Relaxed structures from a DFT study of a vacancy of W in free-standing monolayer WSe2 (2H) under 2% biaxial compression

They can include metastable forms and reference structures, such as a clean host or a free molecule. Learned potentials proposed many of the starting structures, and made any amorphous part.

A slab (Se72W35, charge -2), relaxed in HSE06:
107
Lattice="19.3288 0 0 -9.6644 16.7392 0 0 0 19" pbc="T T F"
Se 7.997 15.746 7.613
Se 16.105 1.869 7.704
Se 0 1.973 7.715
Se 4.807 15.799 7.723
Se 6.408 1.841 7.824
Se 9.643 1.855 7.795
Se 12.868 1.859 7.758
Se 4.815 4.619 7.81
Se 8.04 4.639 7.806
Se -1.61 4.698 7.763
Se 1.619 4.701 7.761
Se 11.265 4.651 7.788
Se 14.494 4.659 7.772
Se 6.439 7.429 7.799
Se 9.663 7.438 7.8
Se 12.881 7.447 7.799
Se -3.228 7.458 7.786
Se -0.003 7.471 7.78
Se 3.224 7.452 7.793
Se -4.835 10.24 7.811
Se -1.617 10.242 7.801
Se 1.607 10.237 7.787
Se 4.831 10.227 7.781
Se 8.062 10.227 7.795
Se 11.278 10.239 7.818
Se -3.228 13.017 7.829
Se -0.011 13.019 7.795
Se 3.211 13.012 7.766
Se 6.444 12.994 7.75
Se 9.709 13.038 7.807
Se -4.827 15.782 7.838
Se -1.621 15.801 7.816
Se 1.595 15.803 7.773
Se 3.139 1.778 7.902
Se -6.447 13.046 7.874
Se -8.203 15.905 8.13
W 14.5 2.772 9.427
W 17.686 2.799 9.384
W 4.833 13.948 9.424
W 8.054 13.957 9.412
W 3.216 16.735 9.439
W 6.466 16.722 9.357
W 4.807 2.773 9.511
W 8.039 2.779 9.491
W 11.272 2.785 9.464
W 1.522 2.897 9.482
W -3.223 5.595 9.458
W 0.015 5.615 9.457
W 3.22 5.6 9.481
W 6.428 5.57 9.487
W 9.659 5.574 9.48
W 12.885 5.574 9.468
W -4.831 8.371 9.485
W -1.614 8.379 9.477
W 1.608 8.385 9.475
W 4.832 8.379 9.477
W 8.05 8.365 9.482
W 11.271 8.367 9.489
W -6.431 11.148 9.511
W -3.217 11.152 9.502
W 0.004 11.163 9.481
W 3.223 11.163 9.466
W 6.437 11.151 9.466
W 9.653 11.167 9.493
W -4.8 13.948 9.548
W -1.602 13.94 9.5
W 1.614 13.948 9.464
W -3.213 16.727 9.517
W 0.007 16.733 9.479
W 11.256 13.914 9.583
W -6.406 16.601 9.585
Se 8.276 15.934 10.827
Se 12.903 1.85 11.128
Se 16.144 1.826 11.083
Se 0.024 1.857 11.062
Se -1.605 4.627 11.112
Se 14.507 4.622 11.132
Se 3.243 13.033 11.137
Se 6.45 13.043 11.118
Se 1.637 15.808 11.148
Se 4.876 15.824 11.091
Se 3.131 1.84 11.151
Se 6.429 1.858 11.19
Se 9.671 1.857 11.161
Se 4.812 4.645 11.175
Se 8.048 4.645 11.167
Se 11.279 4.639 11.154
Se 1.603 4.716 11.18
Se -3.218 7.429 11.162
Se 6.435 7.437 11.164
Se 9.658 7.433 11.168
Se 12.887 7.425 11.163
Se -0.005 7.453 11.16
Se 3.222 7.459 11.162
Se -4.825 10.212 11.189
Se -1.597 10.224 11.173
Se 1.62 10.239 11.161
Se 4.832 10.242 11.158
Se 8.039 10.228 11.164
Se 11.264 10.226 11.179
Se -6.423 12.988 11.221
Se -3.189 12.996 11.205
Se 0.025 13.019 11.169
Se 9.613 13.029 11.197
Se -1.58 15.804 11.183
Se -4.76 15.779 11.264
Se -7.919 15.714 11.387

A slab (Se72W35, charge -2, net moment 4 μB), relaxed in HSE06:
107
Lattice="19.3288 0 0 -9.6644 16.7392 0 0 0 19" pbc="T T F"
Se 16.152 1.849 7.837
Se 3.178 1.853 7.835
Se 6.428 1.853 7.817
Se 9.665 1.855 7.816
Se 12.903 1.852 7.819
Se 4.821 4.644 7.818
Se 8.05 4.641 7.817
Se 11.281 4.641 7.818
Se 14.51 4.642 7.82
Se -1.606 4.672 7.818
Se 1.607 4.674 7.816
Se -3.219 7.448 7.814
Se 3.219 7.448 7.814
Se 6.439 7.432 7.815
Se 9.665 7.431 7.816
Se 12.89 7.432 7.816
Se 0 7.454 7.816
Se -4.83 10.228 7.812
Se -1.61 10.236 7.812
Se 1.609 10.236 7.812
Se 4.829 10.227 7.812
Se 8.05 10.221 7.812
Se 11.279 10.222 7.812
Se -6.431 13.011 7.789
Se -3.221 13.02 7.813
Se 0 13.023 7.811
Se 3.221 13.02 7.813
Se 6.429 13.008 7.791
Se 9.663 13.015 7.819
Se -4.85 15.798 7.799
Se -1.617 15.809 7.814
Se 1.617 15.809 7.815
Se 4.851 15.798 7.803
Se 0.003 1.872 7.858
Se -8.142 15.815 7.876
Se 8.133 15.805 7.87
W -1.589 2.834 9.514
W 1.592 2.838 9.514
W 4.818 2.783 9.501
W 8.049 2.78 9.499
W 11.281 2.78 9.5
W 14.513 2.781 9.504
W -3.219 5.599 9.504
W 0.001 5.606 9.507
W 3.22 5.6 9.502
W 6.437 5.573 9.5
W 9.665 5.571 9.499
W 12.893 5.573 9.501
W -4.831 8.372 9.499
W -1.611 8.383 9.501
W 1.611 8.383 9.501
W 4.831 8.371 9.499
W 8.051 8.362 9.498
W 11.279 8.362 9.498
W 9.664 11.144 9.494
W -6.437 11.159 9.496
W -3.22 11.16 9.497
W 0 11.166 9.498
W 3.219 11.16 9.498
W 6.436 11.156 9.496
W -8.02 13.909 9.49
W -4.838 13.944 9.495
W -1.61 13.949 9.497
W 1.609 13.949 9.497
W 4.836 13.942 9.496
W 8.017 13.908 9.492
W -6.445 16.713 9.496
W -3.236 16.727 9.497
W 0 16.735 9.498
W 3.234 16.727 9.499
W 6.449 16.711 9.5
Se -8.155 15.824 11.094
Se 8.147 15.815 11.106
Se 3.186 1.845 11.171
Se 16.146 1.843 11.174
Se 0.005 1.914 11.211
Se 6.43 1.85 11.181
Se 9.665 1.854 11.182
Se 12.9 1.85 11.183
Se 4.823 4.644 11.184
Se 8.05 4.641 11.181
Se 11.279 4.641 11.182
Se 14.507 4.643 11.186
Se -1.609 4.68 11.199
Se 1.612 4.682 11.199
Se 6.441 7.434 11.182
Se 9.665 7.433 11.181
Se 12.889 7.434 11.183
Se -3.221 7.452 11.188
Se 0 7.46 11.19
Se 3.221 7.452 11.188
Se -4.832 10.231 11.182
Se -1.611 10.239 11.185
Se 1.61 10.239 11.185
Se 4.831 10.23 11.183
Se 8.052 10.224 11.18
Se 11.277 10.225 11.18
Se -6.435 13.015 11.198
Se -3.223 13.021 11.179
Se -0.001 13.024 11.184
Se 3.222 13.02 11.181
Se 6.433 13.011 11.198
Se 9.664 13.019 11.165
Se -4.852 15.796 11.192
Se -1.618 15.808 11.18
Se 1.616 15.808 11.182
Se 4.85 15.795 11.193

A slab (Se72W35, charge -2), relaxed in HSE06:
107
Lattice="19.3288 0 0 -9.6644 16.7392 0 0 0 19" pbc="T T F"
Se 7.925 15.73 7.606
Se 6.404 12.983 7.738
Se 9.688 13.008 7.738
Se 4.781 15.792 7.742
Se 6.428 1.863 7.84
Se 9.666 1.861 7.818
Se 12.912 1.861 7.808
Se 8.051 4.643 7.826
Se 11.288 4.644 7.819
Se 14.527 4.639 7.827
Se -3.211 7.441 7.831
Se 0.004 7.433 7.846
Se 3.212 7.426 7.833
Se 6.438 7.424 7.817
Se 9.671 7.429 7.808
Se 12.9 7.429 7.816
Se -4.826 10.229 7.811
Se -1.614 10.226 7.82
Se 1.597 10.216 7.814
Se 4.816 10.208 7.792
Se 8.051 10.214 7.782
Se 11.292 10.218 7.792
Se -6.427 13.02 7.792
Se -3.229 13.025 7.817
Se -0.017 13.015 7.807
Se 3.19 12.999 7.779
Se -4.861 15.827 7.83
Se -1.626 15.812 7.818
Se 1.591 15.806 7.799
Se 3.18 1.865 7.896
Se 16.209 1.853 7.86
Se 1.598 4.627 7.894
Se 4.819 4.638 7.853
Se -1.583 4.665 7.857
Se -8.137 15.844 7.865
Se 0.007 1.707 8.093
W 4.809 13.941 9.436
W 8.047 13.915 9.369
W -8.052 13.955 9.447
W 6.425 16.632 9.419
W 4.834 2.785 9.547
W 8.06 2.786 9.511
W 11.292 2.78 9.496
W 14.526 2.773 9.5
W -3.215 5.593 9.524
W 3.223 5.595 9.541
W 6.446 5.577 9.515
W 9.672 5.575 9.5
W 12.903 5.57 9.503
W -4.83 8.375 9.503
W -1.609 8.381 9.519
W 1.613 8.378 9.519
W 4.831 8.37 9.5
W 8.057 8.368 9.484
W 11.282 8.366 9.488
W 6.43 11.15 9.459
W -6.439 11.162 9.485
W -3.223 11.163 9.501
W -0.005 11.162 9.5
W 3.215 11.153 9.481
W 9.669 11.16 9.452
W -1.614 13.949 9.5
W 1.602 13.942 9.481
W -4.84 13.953 9.5
W -3.222 16.735 9.515
W -0.004 16.735 9.496
W 3.213 16.727 9.475
W 1.637 2.812 9.63
W -1.527 2.86 9.58
W -0.005 5.604 9.564
W -6.447 16.735 9.552
Se 8.188 15.879 10.906
Se 16.164 1.775 11.14
Se 8.057 10.247 11.147
Se 6.457 13.042 11.105
Se 9.64 13.053 11.103
Se 4.833 15.778 11.143
Se -8.128 15.865 11.132
Se 12.911 1.839 11.173
Se 6.461 1.851 11.208
Se 9.681 1.853 11.184
Se 8.066 4.649 11.192
Se 11.287 4.641 11.181
Se 14.509 4.626 11.191
Se 4.844 4.659 11.217
Se 9.669 7.445 11.174
Se 12.886 7.438 11.181
Se -3.228 7.458 11.2
Se 0.002 7.477 11.221
Se 3.232 7.464 11.207
Se 6.453 7.452 11.182
Se -4.842 10.242 11.182
Se -1.615 10.246 11.193
Se 1.615 10.248 11.186
Se 4.839 10.245 11.167
Se 11.265 10.241 11.159
Se -6.473 13.036 11.17
Se -3.23 13.023 11.183
Se 0.002 13.024 11.18
Se 3.229 13.019 11.153
Se -4.826 15.796 11.208
Se -1.607 15.804 11.189
Se 1.615 15.8 11.168
Se 3.243 1.845 11.261
Se -1.621 4.703 11.257
Se 1.623 4.7 11.261
Se 0.004 2.011 11.394

A slab (Se72W35, net moment 2 μB), relaxed in HSE06:
107
Lattice="19.3288 0 0 -9.6644 16.7392 0 0 0 19" pbc="T T F"
Se 6.41 1.866 7.746
Se 9.664 1.861 7.738
Se 12.918 1.866 7.746
Se 8.044 4.639 7.748
Se 11.285 4.639 7.748
Se 6.431 7.417 7.745
Se 9.664 7.414 7.737
Se 12.897 7.417 7.745
Se -4.827 10.216 7.73
Se -1.608 10.231 7.743
Se 1.608 10.231 7.743
Se 4.826 10.216 7.729
Se 8.042 10.19 7.716
Se 11.287 10.19 7.716
Se 9.664 12.946 7.659
Se -6.424 12.987 7.679
Se -3.222 13.018 7.721
Se 0 13.023 7.727
Se 3.221 13.019 7.721
Se 6.425 12.987 7.678
Se -8.109 15.755 7.669
Se -4.865 15.813 7.71
Se -1.621 15.816 7.729
Se 1.621 15.816 7.728
Se 4.865 15.813 7.709
Se 8.109 15.755 7.668
Se 3.133 1.871 7.801
Se 16.194 1.871 7.801
Se 4.806 4.641 7.768
Se 14.522 4.641 7.768
Se -1.592 4.67 7.811
Se 1.592 4.669 7.811
Se -3.213 7.443 7.761
Se 0 7.447 7.777
Se 3.213 7.442 7.761
Se -0.001 1.745 8.04
W 8.067 13.889 9.336
W 11.262 13.889 9.336
W 9.664 -0.001 9.414
W 8.044 2.777 9.427
W 11.284 2.777 9.427
W 6.434 5.566 9.439
W 9.664 5.563 9.429
W 12.894 5.566 9.439
W 8.051 8.349 9.418
W 11.278 8.349 9.419
W -4.835 8.373 9.432
W -1.613 8.391 9.449
W 1.613 8.391 9.448
W 4.835 8.373 9.432
W 9.664 11.125 9.386
W -3.227 11.165 9.416
W 0 11.174 9.424
W 3.227 11.165 9.415
W 6.445 11.153 9.4
W 12.883 11.153 9.401
W -4.852 13.948 9.39
W 4.852 13.948 9.389
W -1.615 13.954 9.409
W 1.615 13.954 9.409
W -6.494 16.701 9.406
W -3.246 16.735 9.412
W 3.246 16.736 9.411
W 6.494 16.701 9.405
W 4.803 2.778 9.451
W 14.525 2.778 9.451
W -1.578 2.857 9.547
W 1.576 2.857 9.548
W -3.223 5.604 9.465
W 0 5.62 9.499
W 3.223 5.604 9.465
Se -8.246 15.87 10.905
Se 8.246 15.87 10.904
Se 9.664 13.002 11.046
Se 3.19 1.814 11.139
Se 6.431 1.84 11.113
Se 9.664 1.848 11.107
Se 12.897 1.84 11.112
Se 16.138 1.814 11.138
Se 4.83 4.641 11.137
Se 8.053 4.634 11.116
Se 11.276 4.634 11.116
Se 14.498 4.641 11.137
Se 6.446 7.435 11.116
Se 9.664 7.428 11.108
Se 12.883 7.435 11.116
Se -3.232 7.474 11.137
Se 3.232 7.474 11.137
Se -4.844 10.246 11.103
Se 4.844 10.246 11.102
Se 8.056 10.221 11.088
Se 11.273 10.221 11.088
Se -1.617 10.262 11.116
Se 1.617 10.262 11.116
Se -6.471 13.033 11.075
Se -3.239 13.033 11.088
Se 0 13.038 11.1
Se 3.239 13.033 11.087
Se 6.471 13.033 11.075
Se -4.869 15.791 11.086
Se -1.624 15.81 11.094
Se 1.624 15.81 11.094
Se 4.87 15.792 11.085
Se -1.628 4.732 11.196
Se 1.628 4.732 11.196
Se 0 7.497 11.154
Se -0.001 2.059 11.341

A slab (Se72W35, charge -1, net moment 3 μB), relaxed in HSE06:
107
Lattice="19.3288 0 0 -9.6644 16.7392 0 0 0 19" pbc="T T F"
Se 8.009 15.716 7.725
Se 16.199 1.832 7.849
Se 6.441 1.863 7.829
Se 9.674 1.858 7.817
Se 12.918 1.854 7.812
Se 8.061 4.645 7.821
Se 11.294 4.641 7.819
Se 14.529 4.633 7.825
Se -1.585 4.665 7.84
Se 1.614 4.665 7.843
Se 4.834 4.653 7.832
Se -3.215 7.442 7.826
Se 0.001 7.446 7.832
Se 3.218 7.442 7.822
Se 6.444 7.431 7.816
Se 9.674 7.429 7.813
Se 12.899 7.427 7.817
Se -4.838 10.235 7.816
Se -1.62 10.233 7.819
Se 1.597 10.227 7.814
Se 4.817 10.212 7.803
Se 8.049 10.212 7.8
Se 11.284 10.218 7.806
Se -6.455 13.042 7.799
Se -3.239 13.03 7.82
Se -0.018 13.02 7.811
Se 3.197 13.004 7.797
Se 6.402 12.972 7.766
Se 9.668 13.001 7.782
Se -4.865 15.822 7.814
Se -1.629 15.815 7.819
Se 1.598 15.805 7.807
Se 4.81 15.786 7.778
Se 3.209 1.881 7.853
Se -8.18 15.89 7.902
Se 0.039 1.786 7.982
W 8.02 13.887 9.431
W 3.22 0.022 9.518
W 6.427 0 9.509
W -1.526 2.828 9.539
W 4.843 2.798 9.523
W 8.066 2.786 9.506
W 11.297 2.778 9.498
W 14.537 2.767 9.501
W -3.209 5.587 9.517
W 0.008 5.603 9.534
W 3.23 5.603 9.52
W 6.452 5.579 9.508
W 9.678 5.572 9.501
W 12.907 5.567 9.504
W -4.832 8.374 9.504
W -1.612 8.382 9.512
W 1.611 8.38 9.511
W 4.833 8.369 9.501
W 8.059 8.362 9.494
W 11.284 8.361 9.496
W 6.427 11.14 9.483
W 9.663 11.147 9.479
W -6.451 11.174 9.494
W -3.231 11.166 9.502
W -0.01 11.165 9.501
W 3.212 11.153 9.492
W 1.599 13.944 9.49
W 4.815 13.931 9.468
W 11.255 13.941 9.485
W -4.856 13.963 9.502
W -1.622 13.954 9.501
W 6.451 16.646 9.462
W -0.004 16.737 9.498
W 3.221 16.725 9.485
W 1.648 2.85 9.571
Se 8.135 15.812 11.02
Se 9.639 13.02 11.149
Se -8.184 15.88 11.103
Se 12.916 1.84 11.177
Se 16.177 1.794 11.152
Se 3.24 1.867 11.221
Se 6.458 1.858 11.197
Se 9.682 1.854 11.185
Se 8.068 4.647 11.189
Se 11.292 4.638 11.183
Se 14.518 4.625 11.19
Se -1.601 4.679 11.224
Se 1.632 4.709 11.236
Se 4.846 4.663 11.202
Se 6.451 7.443 11.186
Se 9.673 7.436 11.181
Se 12.892 7.432 11.185
Se -3.224 7.452 11.196
Se 0.001 7.468 11.205
Se 3.229 7.461 11.199
Se -4.846 10.242 11.183
Se -1.62 10.245 11.191
Se 1.606 10.243 11.188
Se 4.828 10.231 11.18
Se 8.052 10.227 11.17
Se 11.271 10.23 11.173
Se -6.471 13.042 11.188
Se -3.239 13.029 11.183
Se -0.008 13.025 11.184
Se 3.216 13.015 11.17
Se 6.431 13.009 11.159
Se -4.856 15.808 11.204
Se -1.618 15.811 11.186
Se 1.612 15.802 11.176
Se 4.831 15.779 11.162
Se 0.06 1.941 11.275

A slab (Se72W35, charge -1, net moment 1 μB), relaxed in HSE06:
107
Lattice="19.3288 0 0 -9.6644 16.7392 0 0 0 19" pbc="T T F"
Se 3.159 1.843 7.836
Se 6.422 1.849 7.81
Se 12.907 1.849 7.81
Se 16.17 1.843 7.837
Se 0 1.949 7.805
Se 9.664 1.852 7.81
Se 4.817 4.636 7.813
Se 8.048 4.635 7.811
Se 11.281 4.635 7.812
Se 14.512 4.636 7.813
Se -1.609 4.698 7.807
Se 1.609 4.698 7.807
Se 6.438 7.425 7.809
Se 9.664 7.421 7.809
Se 12.891 7.425 7.809
Se -3.223 7.456 7.808
Se 0 7.47 7.807
Se 3.223 7.456 7.808
Se -4.835 10.23 7.806
Se -1.612 10.243 7.807
Se 1.612 10.243 7.807
Se 4.835 10.23 7.806
Se 8.049 10.206 7.807
Se 11.28 10.206 7.807
Se -6.447 13.012 7.796
Se -3.229 13.022 7.809
Se 0 13.027 7.806
Se 3.229 13.022 7.809
Se 6.447 13.012 7.796
Se 9.664 12.976 7.793
Se -4.858 15.798 7.793
Se -1.62 15.809 7.81
Se 1.62 15.809 7.811
Se 4.858 15.798 7.794
Se -8.181 15.818 7.875
Se 8.18 15.817 7.875
W 4.81 2.772 9.495
W 8.045 2.774 9.494
W 11.284 2.774 9.494
W 14.518 2.772 9.495
W -1.579 2.861 9.5
W 1.579 2.861 9.5
W -3.222 5.605 9.496
W 0 5.621 9.498
W 3.222 5.605 9.496
W 6.434 5.566 9.494
W 9.664 5.562 9.494
W 12.895 5.566 9.495
W 8.051 8.35 9.493
W 11.278 8.35 9.493
W -4.835 8.373 9.494
W -1.613 8.39 9.495
W 1.613 8.39 9.495
W 4.835 8.373 9.494
W 9.664 11.128 9.491
W -3.226 11.163 9.493
W 0 11.171 9.493
W 3.226 11.163 9.493
W 6.444 11.153 9.492
W 12.885 11.153 9.492
W -1.614 13.95 9.492
W 1.614 13.95 9.492
W 8.072 13.893 9.488
W 11.257 13.893 9.488
W -4.846 13.95 9.491
W 4.845 13.95 9.491
W -6.478 16.678 9.492
W -3.243 16.729 9.493
W 0 16.734 9.493
W 3.243 16.729 9.493
W 6.478 16.678 9.492
Se -8.189 15.823 11.096
Se 8.189 15.823 11.096
Se 3.162 1.839 11.155
Se 6.423 1.847 11.177
Se 12.906 1.847 11.178
Se 16.167 1.839 11.155
Se 9.664 1.851 11.177
Se 0 1.962 11.207
Se 4.818 4.636 11.178
Se 8.048 4.634 11.177
Se 11.28 4.634 11.177
Se 14.51 4.636 11.178
Se -1.611 4.7 11.189
Se 1.611 4.7 11.189
Se 6.439 7.426 11.178
Se 9.664 7.422 11.178
Se 12.89 7.426 11.179
Se -3.224 7.458 11.182
Se 0 7.473 11.184
Se 3.224 7.458 11.182
Se -4.836 10.232 11.179
Se -1.613 10.245 11.18
Se 1.613 10.245 11.18
Se 4.836 10.232 11.179
Se 8.049 10.208 11.177
Se 11.279 10.208 11.177
Se -6.45 13.015 11.185
Se -3.23 13.023 11.175
Se 0 13.028 11.179
Se 3.23 13.023 11.175
Se 6.45 13.015 11.185
Se 9.664 12.979 11.185
Se -4.859 15.797 11.19
Se -1.621 15.808 11.175
Se 1.62 15.808 11.175
Se 4.858 15.797 11.19

A slab (Se72W35, charge -1, net moment 1 μB), relaxed in HSE06:
107
Lattice="19.3288 0 0 -9.6644 16.7392 0 0 0 19" pbc="T T F"
Se -0.002 1.914 7.845
Se 3.151 1.85 7.829
Se 6.42 1.851 7.794
Se 9.664 1.853 7.792
Se 12.907 1.852 7.793
Se 16.174 1.852 7.825
Se 4.814 4.635 7.802
Se 8.046 4.635 7.796
Se 11.281 4.635 7.796
Se 14.514 4.637 7.801
Se -1.605 4.691 7.806
Se 1.604 4.689 7.806
Se 6.436 7.422 7.793
Se 9.664 7.418 7.791
Se 12.892 7.422 7.793
Se -3.221 7.452 7.796
Se 0 7.464 7.799
Se 3.22 7.451 7.796
Se -4.832 10.226 7.786
Se -1.611 10.239 7.791
Se 1.611 10.239 7.79
Se 4.833 10.226 7.786
Se 8.047 10.202 7.783
Se 11.282 10.202 7.783
Se -6.44 13.005 7.766
Se -3.226 13.019 7.787
Se 0 13.024 7.786
Se 3.226 13.02 7.786
Se 6.442 13.006 7.765
Se 9.665 12.969 7.756
Se -8.158 15.802 7.82
Se -4.853 15.8 7.768
Se -1.619 15.809 7.79
Se 1.619 15.809 7.789
Se 4.855 15.801 7.767
Se 8.161 15.803 7.817
W 8.073 13.894 9.445
W 11.257 13.892 9.447
W 4.81 2.771 9.484
W 8.044 2.774 9.477
W 11.284 2.774 9.477
W 14.517 2.772 9.482
W -1.582 2.859 9.506
W 1.577 2.86 9.51
W -3.222 5.604 9.487
W 0 5.62 9.497
W 3.221 5.604 9.487
W 6.434 5.565 9.481
W 9.664 5.562 9.478
W 12.894 5.565 9.48
W 8.051 8.349 9.474
W 11.278 8.349 9.474
W -4.835 8.372 9.478
W -1.613 8.389 9.483
W 1.613 8.389 9.483
W 4.835 8.373 9.478
W 9.664 11.128 9.462
W -3.226 11.162 9.473
W 0 11.17 9.476
W 3.226 11.162 9.472
W 6.444 11.153 9.467
W 12.886 11.153 9.467
W -4.844 13.949 9.464
W -1.614 13.949 9.471
W 1.614 13.949 9.471
W 4.846 13.95 9.463
W -6.477 16.675 9.465
W -3.242 16.728 9.473
W 0 16.733 9.473
W 3.243 16.729 9.471
W 6.478 16.68 9.464
Se -8.206 15.837 11.04
Se 8.211 15.843 11.036
Se 3.167 1.829 11.146
Se 16.16 1.831 11.146
Se 9.664 12.987 11.148
Se 6.425 1.843 11.161
Se 9.664 1.849 11.159
Se 12.903 1.844 11.16
Se 0 1.99 11.244
Se 4.82 4.635 11.167
Se 8.049 4.634 11.161
Se 11.279 4.634 11.161
Se 14.507 4.635 11.166
Se -1.615 4.704 11.188
Se 1.614 4.706 11.189
Se 6.441 7.428 11.162
Se 9.664 7.423 11.16
Se 12.888 7.428 11.162
Se -3.226 7.46 11.17
Se 0 7.477 11.176
Se 3.226 7.461 11.17
Se -4.838 10.235 11.159
Se -1.614 10.248 11.164
Se 1.614 10.248 11.164
Se 4.839 10.236 11.159
Se 8.051 10.213 11.152
Se 11.277 10.213 11.153
Se -6.456 13.02 11.154
Se -3.232 13.024 11.152
Se 0.001 13.029 11.159
Se 3.234 13.025 11.151
Se 6.457 13.022 11.153
Se -4.86 15.794 11.165
Se -1.62 15.807 11.154
Se 1.622 15.807 11.154
Se 4.861 15.795 11.163

A slab (Se72W35, charge +2, net moment 2 μB), relaxed in rev-vdW-DF2:
107
Lattice="19.4298 0 0 -9.7149 16.8267 0 0 0 19" pbc="T T F"
Se 3.213 1.871 7.8
Se 6.473 1.876 7.784
Se 9.714 1.876 7.776
Se 12.956 1.877 7.783
Se 16.215 1.874 7.796
Se -1.609 4.682 7.804
Se 1.609 4.681 7.805
Se 4.853 4.676 7.797
Se 8.094 4.678 7.786
Se 11.335 4.679 7.786
Se 14.576 4.677 7.797
Se -3.236 7.473 7.799
Se 0 7.475 7.805
Se 3.236 7.473 7.798
Se 6.476 7.476 7.785
Se 9.715 7.478 7.786
Se 12.954 7.476 7.786
Se -4.854 10.275 7.786
Se -1.617 10.276 7.787
Se 1.616 10.276 7.787
Se 4.854 10.274 7.784
Se 8.095 10.278 7.78
Se 11.336 10.278 7.782
Se -6.449 13.071 7.756
Se -3.23 13.08 7.779
Se -0.001 13.082 7.778
Se 3.229 13.08 7.777
Se 6.449 13.071 7.751
Se 9.716 13.092 7.76
Se -8.106 15.891 7.821
Se -4.842 15.882 7.759
Se -1.617 15.893 7.777
Se 1.615 15.893 7.776
Se 4.84 15.883 7.754
Se 8.095 15.888 7.804
Se -0.002 1.744 7.991
W 6.475 0.003 9.485
W 9.715 0.008 9.484
W 12.954 0.003 9.482
W -1.632 2.839 9.536
W 1.631 2.839 9.538
W 4.849 2.8 9.501
W 8.097 2.805 9.49
W 11.332 2.805 9.49
W 14.58 2.8 9.499
W 0 5.607 9.525
W 3.239 5.605 9.512
W 6.477 5.611 9.499
W 9.715 5.61 9.494
W 12.953 5.611 9.499
W 16.19 5.605 9.512
W -1.621 8.416 9.506
W 1.621 8.416 9.505
W 4.864 8.41 9.498
W 8.094 8.414 9.493
W 11.335 8.414 9.494
W 14.566 8.41 9.5
W -6.479 11.219 9.488
W -3.236 11.214 9.492
W 0 11.217 9.494
W 3.236 11.215 9.49
W 6.479 11.22 9.485
W 9.715 11.231 9.482
W -8.068 13.997 9.463
W -4.856 14.023 9.481
W -1.615 14.023 9.486
W 1.615 14.023 9.485
W 4.856 14.023 9.476
W 8.068 13.998 9.458
W -6.436 16.819 9.488
W 6.435 16.82 9.48
Se 8.167 15.949 11.045
Se -8.156 15.944 11.062
Se 0 1.899 11.23
Se 3.24 1.855 11.218
Se 6.483 1.867 11.198
Se 9.715 1.87 11.199
Se 12.947 1.866 11.197
Se 16.19 1.853 11.215
Se -1.623 4.701 11.249
Se 1.623 4.702 11.249
Se 4.865 4.673 11.211
Se 8.099 4.673 11.202
Se 11.33 4.673 11.202
Se 14.564 4.672 11.211
Se -3.244 7.485 11.214
Se 0 7.492 11.219
Se 3.244 7.486 11.213
Se 6.482 7.481 11.208
Se 9.714 7.48 11.201
Se 12.947 7.48 11.209
Se -4.86 10.287 11.201
Se -1.619 10.29 11.208
Se 1.62 10.29 11.207
Se 4.86 10.288 11.198
Se 8.098 10.29 11.194
Se 11.33 10.289 11.195
Se -6.466 13.092 11.2
Se -3.234 13.088 11.193
Se 0.001 13.091 11.198
Se 3.236 13.089 11.191
Se 6.466 13.093 11.196
Se 9.714 13.119 11.176
Se -4.838 15.877 11.205
Se -1.616 15.893 11.192
Se 1.618 15.893 11.191
Se 4.84 15.877 11.2

A slab (Se72W35, charge +1, net moment 1 μB), relaxed in rev-vdW-DF2:
107
Lattice="19.4298 0 0 -9.7149 16.8267 0 0 0 19" pbc="T T F"
Se 6.461 1.88 7.726
Se 9.715 1.877 7.719
Se 12.97 1.88 7.726
Se 8.091 4.677 7.734
Se 11.34 4.677 7.735
Se 6.471 7.471 7.738
Se 9.715 7.472 7.734
Se 12.959 7.47 7.739
Se -4.852 10.269 7.729
Se -1.616 10.27 7.738
Se 1.616 10.27 7.738
Se 4.852 10.269 7.729
Se 8.092 10.266 7.72
Se 11.338 10.267 7.72
Se -6.451 13.06 7.679
Se -3.231 13.078 7.713
Se 0 13.08 7.718
Se 3.231 13.078 7.713
Se 6.45 13.059 7.679
Se 9.715 13.063 7.673
Se 8.098 15.849 7.655
Se -8.098 15.85 7.656
Se -4.86 15.89 7.689
Se -1.62 15.893 7.711
Se 1.62 15.893 7.711
Se 4.861 15.89 7.689
Se 3.186 1.886 7.756
Se 16.245 1.886 7.757
Se -1.603 4.668 7.798
Se 1.604 4.669 7.798
Se 4.843 4.677 7.754
Se 14.588 4.676 7.754
Se -3.23 7.471 7.757
Se 0 7.466 7.771
Se 3.231 7.471 7.757
Se 0.001 1.685 8.034
W 6.47 0.001 9.416
W 9.715 0.003 9.419
W 12.96 0 9.416
W 8.093 2.801 9.432
W 11.337 2.801 9.432
W 9.715 5.605 9.441
W 4.861 8.412 9.45
W 8.094 8.411 9.439
W 11.336 8.411 9.44
W 14.569 8.412 9.45
W -3.239 11.218 9.433
W 0 11.221 9.439
W 3.239 11.218 9.433
W 6.48 11.219 9.423
W 9.715 11.223 9.413
W 12.95 11.219 9.423
W -8.084 14.003 9.359
W -4.863 14.023 9.402
W -1.619 14.024 9.42
W 1.619 14.024 9.42
W 4.863 14.022 9.402
W 8.084 14.002 9.358
W -6.474 16.819 9.407
W 6.475 16.819 9.407
W -1.611 2.821 9.534
W 1.612 2.822 9.533
W 4.843 2.797 9.451
W 14.588 2.797 9.451
W -3.241 5.614 9.477
W 0 5.615 9.506
W 3.242 5.615 9.476
W 6.475 5.606 9.45
W 12.956 5.606 9.451
W -1.62 8.418 9.465
W 1.62 8.418 9.465
Se -8.229 15.985 10.928
Se 8.23 15.983 10.927
Se 6.479 1.856 11.137
Se 9.715 1.863 11.135
Se 12.951 1.856 11.137
Se 8.099 4.665 11.148
Se 11.331 4.665 11.148
Se 9.715 7.477 11.147
Se -4.865 10.297 11.142
Se 4.865 10.296 11.142
Se 8.101 10.294 11.132
Se 11.33 10.294 11.132
Se -6.488 13.109 11.113
Se -3.245 13.098 11.124
Se 0 13.1 11.134
Se 3.246 13.098 11.124
Se 6.488 13.108 11.114
Se 9.715 13.127 11.092
Se -4.863 15.879 11.118
Se -1.623 15.893 11.124
Se 1.623 15.893 11.124
Se 4.863 15.879 11.118
Se 3.239 1.836 11.17
Se 16.192 1.835 11.17
Se -1.633 4.705 11.217
Se 1.634 4.705 11.217
Se 4.866 4.666 11.166
Se 14.564 4.665 11.166
Se -3.247 7.495 11.173
Se 0 7.505 11.185
Se 3.248 7.495 11.172
Se 6.483 7.479 11.156
Se 12.948 7.479 11.156
Se -1.623 10.302 11.154
Se 1.623 10.302 11.154
Se 0.001 1.971 11.345
